Relaxed point defects in CuGaZnSO6 (Cc)

Each is one defect in a periodic cell, named by the atoms that it adds and removes. Nearby atoms may have rearranged, and its site needn't be the most stable one. Unless it was free, the lattice is the bulk crystal's, which may come from another functional.

Ga in place of one Cu atom (Cu5Ga7O36S6Zn6, charge +2), loosely relaxed in r2SCAN:
60
Lattice="1.376 -8.5638 5.5171 1.376 8.5638 5.5171 -10.9984 0 5.6454" pbc="T T T"
O -0.492 1.574 1.507
Ga -0.899 -0.121 2.016
Ga -0.785 2.609 3.029
O -2.087 1.834 4.016
O -1.922 -1.785 4.111
Cu -2.018 0.02 4.11
O 0.737 2.507 4.114
O -5.143 2.388 4.388
Zn 0.859 -6.122 5.242
Zn -3.39 2.559 5.231
O -2.327 -4.441 5.397
Ga -2.153 -2.595 5.723
O -3.258 4.488 5.679
O 0.836 -4.205 5.769
O -0.551 -2.465 6.717
O -3.473 -1.908 6.703
Cu -3.318 -0.101 6.829
O -4.633 6.098 6.85
O 0.688 6.789 6.849
S 0.639 -3.324 6.919
O -3.167 1.695 6.909
S -3.418 5.261 6.911
S -7.648 -3.226 7.01
O -8.879 -2.379 6.952
O -2.274 6.144 7.131
O 1.764 -2.462 7.173
O -6.533 -2.334 7.251
Zn -4.7 -2.532 8.011
Zn -0.552 5.745 7.984
O 0.333 -4.164 8.143
O -3.563 4.368 8.104
O -7.836 -4.135 8.183
Ga -7.626 -5.993 8.517
O -4.711 -4.472 8.479
Ga -3.498 2.507 8.478
O -0.368 3.903 8.555
O -8.859 4.115 8.635
O -8.971 -6.614 9.531
O -4.873 1.946 9.471
Cu -4.722 0.126 9.625
O -1.956 2.4 9.601
O -6.117 -6.039 9.665
S -4.869 -5.244 9.712
O -4.524 -1.674 9.701
S -0.708 3.165 9.785
O -8.801 6.908 9.76
S -9.048 3.372 9.878
O 0.337 2.234 10.159
O -7.941 2.502 10.187
Zn -6.028 2.627 10.794
O -4.979 -4.352 10.909
O -9.329 4.302 11.03
Ga -4.825 -2.492 11.267
O -6.133 4.58 11.283
Ga -9.002 6.138 11.344
O -6.151 -1.887 12.306
Cu -6.051 -0.058 12.407
O -5.913 1.755 12.479
Zn -7.367 -2.531 13.577
Cu -7.479 0.14 15.137

Ga in place of one Cu atom (Cu5Ga7O36S6Zn6, charge +1, atomic moments summing to 0.8 μB), loosely relaxed in r2SCAN:
60
Lattice="1.376 -8.5638 5.5171 1.376 8.5638 5.5171 -10.9984 0 5.6454" pbc="T T T"
O -0.47 1.556 1.448
Ga -1.42 -0.071 1.664
Ga -0.734 2.53 2.985
Cu -2.086 0.012 4.026
O -2.082 1.854 3.973
O -1.91 -1.804 4.144
O 0.787 2.512 4.087
O -5.191 2.386 4.495
Zn 0.875 -6.114 5.238
Zn -3.348 2.553 5.211
O -2.353 -4.454 5.401
O 0.823 -4.179 5.709
Ga -2.157 -2.6 5.736
O -3.308 4.484 5.678
O -3.474 -1.943 6.739
O -0.567 -2.508 6.768
Cu -3.315 -0.126 6.823
O 0.667 6.781 6.811
S 0.65 -3.343 6.898
O -8.849 -2.366 6.902
O -3.15 1.677 6.889
S -3.414 5.241 6.927
O -4.607 6.116 6.894
S -7.632 -3.217 7.007
O 1.769 -2.458 7.12
O -2.241 6.079 7.14
O -6.513 -2.335 7.276
Zn -0.467 5.766 8.017
O 0.427 -4.211 8.11
Zn -4.686 -2.526 8.064
O -3.576 4.336 8.106
O -7.857 -4.12 8.179
Ga -7.615 -5.974 8.533
Ga -3.497 2.466 8.46
O -4.723 -4.466 8.57
O -0.372 3.889 8.564
O -8.789 4.115 8.617
O -9.016 -6.592 9.466
O -4.885 1.95 9.455
Cu -4.716 0.132 9.644
O -1.962 2.381 9.599
O -4.491 -1.67 9.746
O -8.827 6.925 9.75
O -6.168 -5.984 9.77
S -4.895 -5.224 9.809
S -0.719 3.155 9.792
S -9.001 3.374 9.86
O 0.325 2.223 10.176
O -7.897 2.497 10.18
Zn -5.993 2.621 10.819
O -4.988 -4.324 10.999
O -9.276 4.306 11.005
Ga -4.807 -2.454 11.321
O -6.077 4.58 11.291
Ga -9.029 6.171 11.344
O -6.138 -1.859 12.352
Cu -6.001 -0.03 12.462
O -5.812 1.784 12.514
Zn -7.39 -2.517 13.581
Cu -7.508 0.158 15.086

Ga in place of one Zn atom (Cu6Ga7O36S6Zn5, charge +1), loosely relaxed in r2SCAN:
60
Lattice="1.376 -8.5638 5.5171 1.376 8.5638 5.5171 -10.9984 0 5.6454" pbc="T T T"
Cu -0.606 -0.123 1.314
Ga -0.741 2.474 2.968
O -2.055 1.921 4.036
Cu -1.928 0.094 4.127
O 0.869 2.461 4.052
O -1.727 -1.715 4.178
O -5.133 2.421 4.487
Zn 0.785 -6.045 5.222
Zn -3.295 2.543 5.299
O -2.332 -4.364 5.417
O 0.798 -4.098 5.738
Ga -2.095 -2.498 5.738
O -3.333 4.486 5.822
O -3.471 -1.901 6.707
O 0.621 6.616 6.685
O -8.801 -2.483 6.838
O 0.978 -6.879 6.919
O -0.604 -2.516 6.913
Cu -3.39 -0.086 6.895
O -4.754 6.117 6.895
S -7.596 -3.309 6.978
S 0.635 -3.326 6.971
O -3.332 1.725 7.017
S -3.532 5.286 7.029
O -6.461 -2.454 7.197
O 1.742 -2.417 7.197
O -2.421 6.174 7.297
Zn -4.606 -2.55 8.035
Zn -0.56 5.997 8.015
O -7.816 -4.217 8.134
O 0.491 -4.226 8.161
O -3.773 4.406 8.227
O -4.709 -4.496 8.509
O -0.635 4.041 8.518
Ga -7.643 -6.06 8.575
Ga -3.538 2.568 8.564
O -8.677 4.055 8.596
O -9.042 -6.639 9.503
O -6.094 -6.121 9.634
O -4.909 2.005 9.646
S -4.875 -5.266 9.743
O -4.597 -1.671 9.712
Cu -4.78 0.141 9.703
O -2.041 2.474 9.703
O -8.674 6.859 9.736
S -8.933 3.302 9.814
S -0.791 3.287 9.763
O 0.308 2.374 10.002
O -7.802 2.379 10.107
Ga -6.086 2.594 10.849
O -5.108 -4.365 10.915
O -9.114 4.19 10.993
O -6.026 4.436 11.247
Ga -4.891 -2.507 11.267
Ga -9.031 6.088 11.302
O -6.254 -1.894 12.247
Cu -6.137 -0.076 12.355
O -5.997 1.766 12.443
Zn -7.418 -2.549 13.56
Cu -7.501 0.102 15.165

Ga in place of one Zn atom (Cu6Ga7O36S6Zn5, charge -1), loosely relaxed in r2SCAN:
60
Lattice="1.376 -8.5638 5.5171 1.376 8.5638 5.5171 -10.9984 0 5.6454" pbc="T T T"
Cu -0.669 -0.059 1.205
Ga -0.758 2.501 2.946
O -2.167 1.916 3.898
O -1.869 -1.718 4.14
Cu -2.032 0.094 4.055
O 0.738 2.405 4.064
O -5.224 2.339 4.616
Zn 0.932 -5.964 5.18
O -2.321 -4.416 5.24
Zn -3.333 2.547 5.228
O 0.871 -4.027 5.734
Ga -2.219 -2.569 5.678
O -3.318 4.498 5.729
O 0.517 6.697 6.534
O -3.587 -2.01 6.687
O -0.664 -2.489 6.793
Cu -3.445 -0.181 6.798
O 0.919 -6.823 6.869
O -3.277 1.633 6.895
O -4.784 6.023 6.917
S 0.584 -3.281 6.962
S -3.532 5.231 6.981
S -7.794 -3.238 7.158
O -9.075 -2.455 7.182
O 1.65 -2.358 7.303
O -2.452 6.163 7.25
O -6.71 -2.294 7.445
Zn -0.563 6.069 7.926
Zn -4.814 -2.607 8.001
O 0.326 -4.208 8.107
O -3.679 4.289 8.13
O -7.888 -4.18 8.337
O -0.452 4.111 8.37
Ga -7.624 -6.058 8.467
Ga -3.497 2.413 8.485
O -8.945 4.065 8.552
O -4.694 -4.503 8.678
O -1.798 2.38 9.375
O -8.978 -6.671 9.471
S -0.647 3.287 9.564
O -4.575 -1.782 9.714
Cu -4.693 0.037 9.721
O -4.688 1.864 9.697
O -6.182 -6.076 9.76
O 0.502 2.454 9.845
S -9.04 3.288 9.813
O -8.563 6.845 9.799
S -4.935 -5.292 9.882
O -7.9 2.501 10.101
O -9.383 4.232 10.95
O -5.114 -4.407 11.079
Ga -4.949 -2.522 11.297
Ga -9.03 6.037 11.333
Ga -4.399 2.857 11.408
O -6.29 4.62 11.428
O -6.314 -1.885 12.262
Cu -6.061 -0.051 12.36
O -5.699 1.74 12.461
Zn -7.428 -2.568 13.627
Cu -7.418 0.082 15.193

S in place of one O atom (Cu6Ga6O35S7Zn6, charge -2), loosely relaxed in r2SCAN:
60
Lattice="1.376 -8.5638 5.5171 1.376 8.5638 5.5171 -10.9984 0 5.6454" pbc="T T T"
Cu -0.642 -0.01 1.405
Ga -0.89 2.618 3.14
O -2.174 1.529 3.89
Cu -1.977 -0.221 4.012
O 0.984 2.322 3.954
O -1.776 -2.008 4.104
S -1.439 4.434 4.306
O -5.062 2.625 4.572
O 0.748 -3.96 5.239
Zn -2.88 2.829 5.16
Zn 0.83 -5.936 5.285
O -2.419 -4.516 5.31
Ga -2.064 -2.656 5.741
O -3.883 4.575 6.049
S 0.757 -3.437 6.676
O -3.431 -1.91 6.682
Cu -3.292 -0.053 6.708
O 0.669 6.687 6.721
O -0.57 -2.647 6.821
O -8.809 -2.455 6.799
O -3.211 1.792 6.805
O 0.831 -6.723 7.015
S -7.569 -3.234 7.043
S -3.742 5.316 7.277
O -6.514 -2.306 7.416
O -4.964 6.181 7.386
O -2.558 6.159 7.363
Zn -0.606 5.879 7.868
Zn -4.543 -2.437 8.106
O -7.858 -4.151 8.195
Ga -3.51 2.471 8.425
O -0.638 3.927 8.405
O -4.72 -4.39 8.542
O -8.832 4.137 8.529
O -3.747 4.381 8.458
Ga -7.617 -6.005 8.591
O -4.806 1.873 9.518
O -1.962 2.274 9.537
O -8.924 -6.619 9.644
O -6.01 -6.117 9.606
Cu -4.606 0.073 9.746
S -0.774 3.166 9.652
S -8.916 3.281 9.713
O -8.797 6.857 9.716
S -4.859 -5.177 9.776
O -4.343 -1.724 9.875
O 0.379 2.323 9.901
O -7.685 2.516 9.896
Zn -5.942 2.632 10.815
O -5.277 -4.286 10.919
O -9.114 4.131 10.953
Ga -9.087 6.007 11.268
Ga -4.853 -2.494 11.425
O -5.834 4.564 11.36
O -6.284 -1.834 12.276
O -9.202 -2.337 12.387
Cu -6.115 -0.025 12.423
O -5.946 1.786 12.517
Zn -7.615 -2.469 13.489
Cu -7.496 0.115 15.225

S in place of one O atom (Cu6Ga6O35S7Zn6, charge -1, atomic moments summing to 1 μB), loosely relaxed in r2SCAN:
60
Lattice="1.376 -8.5638 5.5171 1.376 8.5638 5.5171 -10.9984 0 5.6454" pbc="T T T"
Cu -0.679 -0.018 1.479
Ga -0.826 2.649 3.164
Cu -1.939 -0.207 4.004
O -2.052 1.534 3.993
O -1.835 -1.994 4.087
S -1.469 4.421 4.257
O -5.025 2.61 4.522
O 0.751 -3.955 5.231
Zn -2.938 2.851 5.156
Zn 0.823 -5.924 5.304
O -2.435 -4.533 5.293
Ga -2.08 -2.691 5.723
O -3.854 4.539 6.047
S 0.758 -3.425 6.669
O -3.43 -1.898 6.659
Cu -3.273 -0.057 6.683
O -0.587 -2.657 6.797
O -8.809 -2.455 6.798
O -3.213 1.774 6.804
O 0.679 6.694 6.769
O 0.783 -6.744 7.042
S -7.572 -3.236 7.053
S -3.733 5.301 7.268
O -4.954 6.163 7.349
O -6.522 -2.305 7.433
O -2.547 6.145 7.351
Zn -0.611 5.815 7.86
Zn -4.557 -2.44 8.086
O -7.872 -4.147 8.208
Ga -3.514 2.469 8.427
O -0.589 3.898 8.402
O -4.685 -4.386 8.516
O -8.858 4.177 8.523
O -3.74 4.376 8.456
Ga -7.619 -5.995 8.606
O -4.794 1.875 9.535
O -1.943 2.248 9.504
O -5.981 -6.111 9.573
O -9.994 2.331 9.59
S -0.762 3.138 9.647
O -8.884 -6.612 9.716
S -4.826 -5.178 9.745
Cu -4.614 0.076 9.738
S -8.908 3.314 9.704
O -8.881 6.885 9.735
O -4.37 -1.717 9.854
O 0.386 2.299 9.932
O -7.668 2.569 9.868
Zn -5.944 2.631 10.829
O -5.221 -4.299 10.901
O -9.127 4.147 10.951
Ga -9.084 6.011 11.29
Ga -4.874 -2.494 11.406
O -5.827 4.558 11.379
O -6.292 -1.836 12.284
O -9.226 -2.307 12.376
Cu -6.155 -0.028 12.424
O -6.029 1.779 12.527
Zn -7.638 -2.439 13.489
Cu -7.507 0.132 15.267
